Orthorhombic Ta4Nb2Mo from first principles

This crystal was built from Ta4V3 (P6/mmm; itself a constructed crystal) by replacing V by Nb, then replacing 33.3% of the Nb by Mo in an ordered pattern.

Structure relaxed by r2SCAN in our DFT code. Relaxed separately: the hybrid HSE06 (our DFT code), PBEsol (our DFT code) and the hybrid HSE12s+SOC (our DFT code).

Computing times, on virtual CPUs of a shared AMD EPYC server
Method | k-points | One run
r2SCAN (our DFT code) | 9×9×7 | 64 s on 1 CPU
r2SCAN (VASP) | 9×9×7 | not given
PBEsol (our DFT code) | 9×9×7 | 40 s on 1 CPU
r2SCAN+SOC (our DFT code) | 9×9×7 | 77 s on 2 CPUs
OFR2 (VASP) | 9×9×7 | not given
HSE12s+SOC (our DFT code) | 7×7×6 | 2.5 min on 16 CPUs
HSE06 (our DFT code) | 7×7×6 | 38 s on 6 CPUs
One run is the wall time to compute the 7-atom cell from scratch, at fixed geometry with those k-points, plus any analysis of its bands, orbitals and charges, which differs between methods.

HSE06 tends to make a metal's bands too wide and its moments too large, so a GGA is often nearer to measurement. HSE12s+SOC tends to make a metal's bands too wide and its moments too large, so a GGA is often nearer to measurement. HSE12s is a refit of the screened hybrid HSE06, with more exact exchange of half the range. The density of states is a broadened average over interpolated bands, and can be 20% or more from the value at the Fermi level itself.

Property | r2SCAN | HSE06 | PBEsol | HSE12s+SOC
Formation energy (eV/atom) | 0.078 | 0.035 | 0.092 | n/a
Volume per atom (Å³) | 18.11 | 18.02 | 17.71 | 17.99
Bulk modulus (GPa) | n/a | 205 | 204 | n/a
Density of states within 0.4 eV of E_F (states/eV per atom) | 0.89 | 0.67 | 0.95 | 0.70
Shear modulus (GPa) | n/a | 56 | 49 | n/a
Debye temperature from elasticity (K) | n/a | 263 | 247 | n/a

It has no band gap in r2SCAN. It has none in HSE12s+SOC or HSE06 either.

At 0 K, PBEsol finds no imaginary vibration at the zone centre. In r2SCAN it is unstable against its elements.

data_Ta4Nb2Mo
_symmetry_space_group_name_H-M 'Cmmm'
_symmetry_Int_Tables_number 65
_cell_length_a 5.226
_cell_length_b 8.905
_cell_length_c 5.448
_cell_angle_alpha 90
_cell_angle_beta 90
_cell_angle_gamma 90
loop_
_atom_site_label
_atom_site_fract_x
_atom_site_fract_y
_atom_site_fract_z
Mo1 0 0.5 0.5
Nb1 0.25 0.25 0.5
Ta1 0 0.3344 0
Ta2 0 0 0.2376